Relaxed crystal structures

CdC6O4N10H8 (C2/c), relaxed in r2SCAN+rVV10:
{"group": "C2/c", "cell": {"a": 13.602, "b": 10.466, "c": 8.643, "beta": 106.54}, "sites": [["Cd", "4e", 0, 0.2, 0.25], ["C", "8f", 0.0915, 0.3569, 0.0759], ["C", "8f", 0.1335, 0.4167, 0.9479], ["C", "8f", 0.2283, 0.0688, 0.4085], ["O", "8f", 0.0006, 0.3145, 0.0257], ["O", "8f", 0.1446, 0.3499, 0.2196], ["N", "8f", 0.1002, 0.0487, 0.9246], ["N", "8f", 0.1257, 0.0639, 0.3678], ["N", "8f", 0.1804, 0.1112, 0.9969], ["N", "8f", 0.2137, 0.34, 0.6267], ["N", "8f", 0.2373, 0.4608, 0.0093], ["H", "8f", 0.085, 0.4963, 0.89], ["H", "8f", 0.1314, 0.3448, 0.856], ["H", "8f", 0.1367, 0.3381, 0.5746], ["H", "8f", 0.2501, 0.2612, 0.6845]]}

BaC2O2N4·3H2O (P21/c), relaxed in r2SCAN+rVV10:
{"group": "P2_1/c", "cell": {"a": 6.457, "b": 11.475, "c": 10.033, "beta": 90.98}, "sites": [["Ba", "4e", 0.0888, 0.1905, 0.0801], ["C", "4e", 0.1283, 0.5995, 0.6932], ["C", "4e", 0.1871, 0.9567, 0.3214], ["O", "4e", 0.0322, 0.6944, 0.6966], ["O", "4e", 0.1769, 0.5475, 0.5866], ["O", "4e", 0.251, 0.5787, 0.2932], ["O", "4e", 0.4084, 0.1204, 0.9079], ["O", "4e", 0.4747, 0.2465, 0.6837], ["N", "4e", 0.1995, 0.5994, 0.9384], ["N", "4e", 0.2227, 0.0705, 0.3357], ["N", "4e", 0.244, 0.5163, 0.0268], ["N", "4e", 0.2561, 0.0853, 0.466], ["H", "4e", 0.2479, 0.557, 0.1974], ["H", "4e", 0.3043, 0.5086, 0.3388], ["H", "4e", 0.4288, 0.1709, 0.8295], ["H", "4e", 0.4306, 0.6862, 0.3017], ["H", "4e", 0.4564, 0.6987, 0.8819], ["H", "4e", 0.4522, 0.5936, 0.5689]]}

KC4ON3H2 (P21/c), relaxed in r2SCAN+rVV10:
{"group": "P2_1/c", "cell": {"a": 8.175, "b": 3.748, "c": 19.017, "beta": 94.06}, "sites": [["K", "4e", 0.153, 0.1825, 0.0962], ["C", "4e", 0.167, 0.229, 0.325], ["C", "4e", 0.2432, 0.5616, 0.9365], ["C", "4e", 0.2938, 0.0992, 0.3757], ["C", "4e", 0.4592, 0.1428, 0.3656], ["O", "4e", 0.0183, 0.1936, 0.3365], ["N", "4e", 0.1932, 0.6939, 0.9861], ["N", "4e", 0.2111, 0.117, 0.7655], ["N", "4e", 0.4038, 0.6873, 0.1459], ["H", "4e", 0.124, -0.0146, 0.7342], ["H", "4e", 0.3293, 0.0621, 0.758]]}

Cd(C6H4N5)2·2H2O (P21/c), relaxed in r2SCAN+rVV10:
{"group": "P2_1/c", "cell": {"a": 8.378, "b": 7.865, "c": 12.988, "beta": 124.41}, "sites": [["Cd", "2a", 0, 0, 0], ["C", "4e", 0.2191, 0.0469, 0.3236], ["C", "4e", 0.3367, 0.7173, 0.1434], ["C", "4e", 0.3608, 0.6593, 0.4927], ["C", "4e", 0.3977, 0.1388, 0.3685], ["C", "4e", 0.4745, 0.2514, 0.9704], ["C", "4e", 0.4986, 0.1211, 0.3128], ["O", "4e", 0.1625, 0.2413, 0.5619], ["N", "4e", 0.0161, 0.0658, 0.6819], ["N", "4e", 0.0396, 0.099, 0.7884], ["N", "4e", 0.1063, 0.5294, 0.7119], ["N", "4e", 0.144, 0.0255, 0.3901], ["N", "4e", 0.2689, 0.6709, 0.5497], ["H", "4e", 0.1544, 0.1599, 0.5007], ["H", "4e", 0.1225, 0.177, 0.6089], ["H", "4e", 0.2563, 0.7071, 0.1856], ["H", "4e", 0.3003, 0.5701, 0.4158], ["H", "4e", 0.4044, 0.2346, 0.0187], ["H", "4e", 0.4488, 0.035, 0.2355]]}

Sr(C3HO4N4)2·4H2O (C2/c), relaxed in r2SCAN+rVV10:
{"group": "C2/c", "cell": {"a": 16.761, "b": 6.14, "c": 14.972, "beta": 111.25}, "sites": [["Sr", "4e", 0, 0.1648, 0.25], ["C", "8f", 0.2034, 0.0231, 0.4473], ["C", "8f", 0.2034, 0.4345, 0.105], ["C", "8f", 0.22, 0.0356, 0.8166], ["O", "8f", 0.0385, 0.1692, 0.6635], ["O", "8f", 0.0652, 0.3303, 0.0297], ["O", "8f", 0.0805, 0.4773, 0.8387], ["O", "8f", 0.0868, 0.1356, 0.4791], ["O", "8f", 0.1174, 0.3382, 0.1856], ["O", "8f", 0.2033, 0.0544, 0.5985], ["N", "8f", 0.1234, 0.3647, 0.1058], ["N", "8f", 0.1602, 0.0225, 0.3518], ["N", "8f", 0.1619, 0.074, 0.5121], ["N", "8f", 0.2142, 0.4709, 0.0216], ["H", "8f", -0.0067, 0.2799, 0.6506], ["H", "8f", 0.047, 0.1507, 0.6033], ["H", "8f", 0.1038, 0.4096, 0.795], ["H", "8f", 0.1277, 0.4786, 0.9016], ["H", "8f", 0.207, 0.0558, 0.7412]]}
